Relaxed structures: In0.5Ga0.5As/In0.75Ga0.25P on In0.25Al0.75As(001)

Each layer is strained to the substrate's lattice, and an alloy is one quasirandom cell.

Bulk In0.75Ga0.25P, strained in its (001) plane (4 Ga, 12 In and 16 P atoms), relaxed in r2SCAN+rVV10:
32
Lattice="8.1614 0 0 0 8.1614 0 0 0 11.5454" pbc="T T T"
In 4.098 0.019 0.696
In 8.143 0.023 0.684
Ga 4.103 4.061 0.698
In 8.146 4.061 0.686
P 2.154 4.066 2.071
P 6.013 4.079 2.1
P 2.048 0.007 2.162
P 6.113 -0.001 2.192
In 2.102 2.059 3.629
In 6.062 2.061 3.636
In 2.106 6.097 3.636
In 6.068 6.098 3.641
P 0.002 2.051 5.023
P 8.158 6.111 5.053
P 4.082 2.041 5.226
P 4.1 6.12 5.255
Ga 4.095 0.02 6.539
In 8.139 0.019 6.524
Ga 4.097 4.061 6.531
In 8.14 4.064 6.521
P 2.138 4.08 7.849
P 2.146 0.001 7.88
P 6.019 3.985 7.937
P 6.007 0.1 7.967
In 2.089 2.058 9.356
Ga 6.058 2.063 9.352
In 2.1 6.103 9.354
In 6.066 6.106 9.352
P 8.055 2.043 10.674
P 4.175 2.139 10.823
P 0.003 6.123 10.764
P 4.084 6.02 10.913

A superlattice of the two layers (24 As, 17 Ga, 31 In and 24 P atoms), relaxed in r2SCAN:
96
Lattice="8.1614 0 0 0 8.1614 0 0 0 35.2073" pbc="T T T"
Ga 4.091 4.099 0.736
Ga 8.145 4.105 0.727
Ga 4.095 8.135 0.743
In 8.144 8.144 0.738
As 2.037 4.084 2.071
As 6.118 4.16 2.141
As 2.146 0.003 2.181
As 6.013 8.072 2.253
In 2.086 2.083 3.72
In 6.086 2.073 3.714
In 2.075 6.085 3.716
Ga 6.08 6.079 3.67
As 8.042 6.117 5.114
As 4.197 6.014 5.237
As 0.004 2.033 5.251
As 4.088 2.148 5.373
Ga 4.125 4.124 6.788
In 8.123 4.12 6.777
In 4.121 8.122 6.783
In 8.115 8.112 6.782
As 2.145 4.19 8.212
As 6.021 4.085 8.331
As 2.038 8.05 8.325
As 6.117 0.004 8.445
In 2.074 2.073 9.747
Ga 2.079 6.083 9.745
Ga 6.083 2.077 9.766
Ga 6.091 6.092 9.755
As 0.003 6.022 11.075
As 8.057 2.142 11.185
As 4.087 6.118 11.184
As 4.184 2.036 11.294
Ga 4.115 4.113 12.615
Ga 8.122 4.121 12.599
Ga 4.123 8.122 12.63
In 8.125 8.126 12.624
As 2.034 4.088 13.914
As 2.148 -0.001 14.038
As 6.122 4.189 14.046
As 6.017 8.048 14.169
In 2.082 2.088 15.57
In 6.091 2.078 15.587
In 2.072 6.08 15.581
Ga 6.083 6.075 15.613
As 8.072 6.116 17.028
As 0.013 2.039 17.119
As 4.164 6.001 17.132
As 4.079 2.16 17.223
In 4.091 8.137 18.63
Ga 4.096 4.104 18.683
In 8.154 4.105 18.679
In 8.15 8.132 18.675
P 2.157 4.117 20.059
P 6.011 4.091 20.075
P 2.064 8.128 20.133
P 6.098 8.152 20.148
In 2.108 2.057 21.564
In 6.059 2.057 21.59
In 6.061 6.104 21.618
In 2.111 6.105 21.651
P 0.007 2.051 22.967
P 8.148 6.115 23.032
P 4.078 2.042 23.179
P 4.109 6.123 23.242
Ga 4.096 0.027 24.504
In 8.138 0.028 24.482
Ga 4.098 4.057 24.496
In 8.139 4.057 24.479
P 2.145 0.004 25.834
P 2.138 4.078 25.808
P 6.008 0.104 25.922
P 6.019 3.983 25.897
In 2.09 2.055 27.309
Ga 6.057 2.06 27.303
In 2.102 6.107 27.305
In 6.064 6.11 27.305
P 8.054 2.04 28.611
P 0.004 6.127 28.709
P 4.177 2.129 28.772
P 4.083 6.03 28.872
In 4.098 0.026 30.216
In 8.142 0.03 30.167
Ga 4.101 4.055 30.177
In 8.145 4.055 30.156
P 2.148 4.042 31.534
P 6.017 4.07 31.563
P 2.026 0.031 31.667
P 6.134 0.008 31.698
In 6.091 2.082 33.13
In 2.075 6.077 33.065
In 6.09 6.077 33.103
In 2.077 2.08 33.152
P 0.009 6.008 34.539
P 8.149 2.155 34.596
P 4.073 6.117 34.641
P 4.101 2.039 34.698
